Relaxed structures from a DFT study of an O vacancy near the interface of amorphous Al2O3 on amorphous InGaZnO4

They can include metastable forms and reference structures, such as a clean host or a free molecule. Learned potentials proposed many of the starting structures, and made any amorphous part.

A reaction's end (Al52Ga20HIn20O157Zn20, charge +1), relaxed in HSE06:
270
Lattice="11 0 0 0 11 0 0 0 25.6374" pbc="T T T"
Ga 8.302 3.673 0.261
O 7.568 9.438 0.267
O 0.369 9.902 0.324
In 2.547 3.877 0.407
Zn 6.808 0.191 0.521
O 5.687 7.11 0.603
Zn 3.646 0.587 0.704
Ga 5.72 5.219 1.043
O 8.971 5.277 0.972
In 10.929 6.108 1.048
In 3.545 7.262 1.016
O 5.878 3.182 1.14
O 1.425 7.671 1.104
In 9.44 9.105 1.051
O 3.859 5.239 1.279
O 3.04 2.225 1.63
O 9.052 2.665 1.625
Zn 10.949 2.891 1.648
O 0.371 0.984 1.774
Zn 1.736 9.603 1.849
O 5.389 0.291 1.983
O 0.876 4.495 2.146
O 9.645 7.444 2.429
Ga 5.756 2.015 2.498
O 8.866 10.435 2.618
O 6.404 5.553 2.834
Zn 8.44 5.654 2.822
O 4.294 7.638 2.981
Ga 10.424 0.239 3.153
In 4.114 9.813 3.21
Ga 2.865 2.148 3.418
Zn 8.785 2.732 3.543
O 0.494 9.678 3.493
O 7.128 1.789 3.683
O 1.147 6.715 3.681
Ga 10.747 7.881 3.803
O 4.633 2.63 3.863
Ga 1.334 4.878 3.928
H 2.044 0.069 4.017
Zn 5.05 4.658 3.988
O 9.224 4.474 4.221
In 6.063 7.381 4.223
O 5.946 9.451 4.172
O 2.873 0.487 4.278
O 1.571 3.017 4.306
Zn 2.978 7.054 4.292
In 7.479 10.801 4.299
O 3.229 5.109 4.523
O 10.072 1.394 4.551
O 7.891 6.972 5.071
O 2.989 8.811 5.103
Zn 1.212 9.405 5.391
Ga 5.691 2.344 5.522
O 6.226 4.12 5.48
Zn 0.073 2.915 5.637
O 10.697 8.083 5.616
O 8.796 10.063 5.722
O 0.836 4.913 5.849
In 8.225 5.034 5.922
O 6.65 0.886 6.014
O 5.048 6.828 6.041
In 2.749 4.016 6.337
O 4.104 2.297 6.534
Zn 0.324 6.546 6.731
In 8.716 8.217 6.703
In 9.808 0.525 6.75
O 0.84 10.678 6.814
In 3.959 8.338 6.911
Zn 2.718 0.878 6.994
O 1.459 2.515 7.133
O 9.707 2.613 7.077
O 9.438 6.282 7.332
O 4.187 10.403 7.302
Zn 5.612 5.422 7.385
O 1.741 7.749 7.597
O 7.417 4.49 7.773
O 7.003 8.807 7.821
In 6.433 10.85 7.78
O 3.965 4.489 7.943
Ga 0.825 9.332 8.113
O 8.449 0.444 8.393
In 8.05 2.608 8.532
Ga 4.356 2.719 8.511
O 10.105 8.897 8.526
O 6.042 1.933 8.633
In 0.238 3.051 8.775
O 3.3 1.181 9.05
Zn 8.559 5.553 8.989
O 4.189 8.34 9.019
Ga 3.879 10.242 9.19
O 5.872 6.126 9.273
O 10.949 1.07 9.413
O 1.988 9.781 9.47
O 9.452 3.857 9.625
Zn 2.279 7.559 9.559
In 6.275 8.153 9.668
O 5.656 10.435 9.846
O 1.631 3.93 10.013
Zn 1.664 0.605 10.076
Ga 9.953 7.937 10.128
O 8.299 7.076 10.214
O 4.48 3.441 10.349
In 9.38 0.232 10.438
Ga 4.695 5.297 10.39
O 0.47 6.962 10.397
Zn 6.021 1.374 10.558
O 7.956 1.749 10.656
O 3.207 6.424 10.781
Ga 2.834 3.069 11.191
O 9.727 9.388 11.298
In 1.174 5.372 11.624
O 2.169 1.448 11.684
In 9.16 3.064 11.707
O 3.408 9.356 11.873
O 5.422 5.935 12.042
Zn 7.5 6.366 11.983
Ga 4.217 7.524 12.004
O 5.909 8.471 11.962
O 5.219 1.242 12.27
O 10.957 3.71 12.292
Zn 5.01 10.346 12.387
O 10.097 1.042 12.482
O 2.814 4.279 12.537
O 8.101 4.644 12.456
Ga 0.896 1.256 12.977
Ga 9.798 8.947 13.102
O 8.294 7.801 13.235
Ga 2.278 9.121 13.327
O 0.533 8.288 13.429
Zn 4.342 4.898 13.458
O 3.246 7.357 13.528
Ga 5.953 2.044 13.705
O 0.564 5.639 13.653
O 7.815 2.213 13.766
Ga 6.681 8.467 13.795
O 1.492 10.76 13.877
O 5.878 3.845 14.028
Al 0.052 4.019 14.095
Al 7.737 4.103 14.09
O 6.246 10.216 14.08
O 0.848 2.439 14.335
O 9.508 10.01 14.565
Al 0.633 7.002 14.667
In 9.296 1.115 14.789
O 9.417 3.837 14.86
O 7.453 5.613 15.066
O 3.073 9.247 15.108
O 5.728 7.631 15.233
Al 3.623 7.524 15.336
O 5.332 1.476 15.388
O 4.12 5.712 15.357
O 10.182 7.278 15.61
Al 1.906 10.46 15.625
Al 6.182 10.951 15.688
O 3.058 3.403 15.799
Al 5.817 5.725 15.847
O 1.961 6.782 15.758
O 0.669 4.266 16.03
Al 9.813 9.021 16.033
Al 1.382 2.521 16.069
Al 2.446 5.054 16.078
Al 8.624 6.528 16.077
O 7.828 0.337 16.222
O 2.225 1.006 16.301
Al 4.59 2.787 16.408
O 8.174 8.298 16.35
O 0.443 9.696 16.378
O 10.498 1.888 16.473
Al 9.797 3.588 16.676
O 5.735 4.133 16.789
O 5.519 9.771 16.802
Al 6.504 8.247 16.941
O 8.066 2.834 17.248
O 8.932 5.169 17.204
O 3.95 7.681 17.288
O 6.668 6.421 17.369
Al 7.277 4.351 17.625
O 2.717 10.184 17.71
Al 7.9 1.174 17.779
O 2.507 5.216 17.848
Al 4.174 9.327 17.846
O 4.282 1.954 17.917
O 1.525 2.594 18.047
Al 2.626 1.067 18.135
Al 0.976 9.601 18.088
Al 2.721 6.885 18.322
O 10.324 3.537 18.495
O 6.482 0.552 18.638
O 1.371 7.963 18.561
O 10.2 9.116 18.592
Al 10.883 1.808 18.651
Al 1.153 4.316 18.652
O 6.729 8.515 18.718
O 0.857 0.223 18.842
O 9.318 0.842 18.768
O 0.128 5.765 18.915
Al 9.461 5.074 19.212
Al 7.211 6.809 19.153
O 7.469 4.774 19.33
O 8.949 6.857 19.329
Al 10.701 7.46 19.29
Al 5.115 1.532 19.453
O 4.547 9.366 19.631
Al 9.494 10.331 19.664
Al 6.378 9.991 19.786
O 3.34 0.908 19.874
O 3.466 6.754 19.928
O 1.899 4.245 20.337
O 6.001 2.825 20.416
O 5.96 6.414 20.358
O 0.457 1.93 20.453
O 7.997 10.171 20.49
Al 0.97 0.215 20.732
Al 4.846 7.783 20.731
Al 6.164 4.643 20.773
O 2.057 9.768 20.848
O 5.578 0.381 20.873
O 9.774 4.724 20.941
Al 3.739 10.488 20.915
Al 2.96 5.491 21.041
O 0.106 7.494 21.021
O 10.434 10.408 21.111
Al 1.327 3.003 21.468
O 6.191 8.814 21.465
O 4.386 4.587 21.613
Al 6.623 1.688 21.768
Al 0.064 5.785 21.808
Al 1.671 8.177 21.77
O 3.612 8.235 22.006
O 1.832 6.283 22.14
Al 7.618 9.614 22.113
O 8.292 2.329 22.215
O 7.208 4.854 22.283
Al 8.884 4.174 22.373
O 2.709 2.444 22.494
O 1.015 0.476 22.558
O 0.451 3.969 22.617
O 3.859 10.913 22.718
Al 4.16 3.368 22.872
Al 10.629 10.241 22.887
O 7.036 0.112 22.981
O 9.072 9.065 22.983
O 5.647 2.439 23.066
O 9.813 5.926 23.107
Al 2.493 0.846 23.324
O 0.801 8.87 23.293
O 5.05 6.453 23.59
Al 4.178 7.925 23.622
Al 5.37 10.812 23.63
Al 6.593 5.748 23.69
Al 8.709 1.665 23.827
Al 9.295 7.455 23.754
O 10.016 0.492 24.217
O 9.331 3.489 24.175
O 7.602 7.142 24.194
O 5.401 9.132 24.237
Al 0.102 3.897 24.3
O 4.07 3.465 24.638
O 2.888 8.082 24.799
Al 5.739 2.66 24.945
O 2.21 0.52 25.008
O 6.687 4.553 25.046
Al 1.079 8.421 25.024
O 5.179 0.833 25.068
O 7.513 1.921 25.138
O 1.017 5.116 25.162
O 10.289 7.701 25.216
Al 6.566 8.183 25.195
O 0.616 2.56 25.341
Al 0.489 0.726 25.554
